Relaxed point defects in PtTi7O16 (P-42m)

Each is one defect in a periodic cell, named by the atoms that it adds and removes. Nearby atoms may have rearranged, and its site needn't be the most stable one. Unless it was free, the lattice is the bulk crystal's, which may come from another functional.

One O vacancy (O63Pt4Ti28), relaxed in r2SCAN:
95
Lattice="-10.8006 0 0 0 -10.8006 0 16.2009 16.2009 9.4728" pbc="T T T"
Pt -5.392 -5.392 0.004
Pt -0.003 -5.406 0.004
Ti -2.683 -2.683 0.047
Pt -5.406 -0.003 0.004
O -6.778 -6.778 0.285
O -4.01 -9.435 0.378
O -1.413 -6.736 0.406
O -9.435 -4.01 0.378
O -4.037 -4.037 0.446
O -6.736 -1.413 0.406
O -1.425 -1.425 0.487
O 2.595 2.595 1.833
O 0.102 0.102 1.896
O -5.46 -5.46 2.011
O -0.029 -5.379 2.007
O 2.691 -2.701 1.98
O -5.379 -0.029 2.007
O -2.701 2.691 1.98
O -2.725 -2.725 2.08
Ti -1.331 -1.331 2.285
Ti -4.023 -4.023 2.391
Ti 1.349 -4.025 2.37
Ti 4.037 -1.376 2.376
Ti -4.025 1.349 2.37
Ti -1.376 4.037 2.376
Ti 4.03 4.03 2.414
Ti 1.318 1.318 2.546
O 2.651 -5.445 2.745
O -5.445 2.651 2.745
O -2.736 -5.43 2.773
O -5.43 -2.736 2.773
O 0.016 -2.656 2.764
O -2.656 0.016 2.764
O 2.72 -0.008 2.802
O -0.008 2.72 2.802
O 6.742 1.336 4.339
O 4.029 4.029 4.308
O 1.336 6.742 4.339
O 4.066 -1.354 4.364
O -1.325 -1.325 4.381
O 1.33 1.33 4.402
O -1.354 4.066 4.364
O 6.732 6.732 4.381
Ti -0.033 -2.671 4.737
Ti -2.671 -0.033 4.737
Ti 5.421 2.669 4.73
Ti 2.669 5.421 4.73
Ti 8.075 5.395 4.738
Ti 5.395 8.075 4.738
Ti 2.745 -0.049 4.774
Ti -0.049 2.745 4.774
O 1.363 -1.366 5.137
O 6.758 -1.361 5.115
O 4.053 1.344 5.143
O -1.366 1.363 5.137
O 6.743 4.03 5.101
O 1.344 4.053 5.143
O 4.03 6.743 5.101
O -1.361 6.758 5.115
O 5.371 2.738 6.711
O 10.776 2.725 6.73
O 8.147 5.346 6.682
O 2.738 5.371 6.711
O 5.346 8.147 6.682
O 10.763 8.115 6.718
O 2.725 10.776 6.73
O 8.115 10.763 6.718
Ti 4.028 1.369 7.113
Ti 1.369 4.028 7.113
Ti 6.75 4.043 7.096
Ti 4.043 6.75 7.096
Ti 9.426 6.739 7.074
Ti 6.739 9.426 7.074
Ti 12.15 9.422 7.105
Ti 9.422 12.15 7.105
O 5.509 5.509 7.376
O 8.064 2.648 7.479
O 2.675 2.675 7.514
O 10.819 5.421 7.474
O 2.648 8.064 7.479
O 8.058 8.058 7.459
O 5.421 10.819 7.474
O 10.831 10.831 7.477
O 14.948 6.905 9.045
O 6.905 14.948 9.045
O 9.313 6.69 9.096
O 6.69 9.313 9.096
O 12.177 9.422 9.085
O 9.422 12.177 9.085
O 14.842 12.191 9.099
O 12.191 14.842 9.099
Pt 5.683 5.683 9.359
Ti 13.523 8.089 9.449
Ti 8.186 8.186 9.438
Ti 8.089 13.523 9.449
